Relaxed crystal structures

Tl2Ti2O5 (C2/m), relaxed in r2SCAN+rVV10:
{"group": "C2/m", "cell": {"a": 11.212, "b": 3.797, "c": 6.78, "beta": 97.3}, "sites": [["Tl", "4i", 0.3875, 0, 0.6263], ["Ti", "4i", 0.149, 0, 0.9069], ["O", "2a", 0, 0, 0], ["O", "4i", 0.1427, 0, 0.6484], ["O", "4i", 0.3192, 0, 0.0311]]}

Pr2TiO5 (Pnma), relaxed in r2SCAN+rVV10:
{"group": "Pnma", "cell": {"a": 10.823, "b": 3.871, "c": 11.494}, "sites": [["Pr", "4c", 0.1033, 0.25, 0.2184], ["Pr", "4c", 0.1379, 0.25, 0.5566], ["Ti", "4c", 0.1845, 0.25, 0.8749], ["O", "4c", 0.025, 0.25, 0.8403], ["O", "4c", 0.223, 0.25, 0.0344], ["O", "4c", 0.265, 0.25, 0.3775], ["O", "4c", 0.2688, 0.25, 0.7301], ["O", "4c", 0.4907, 0.25, 0.1038]]}
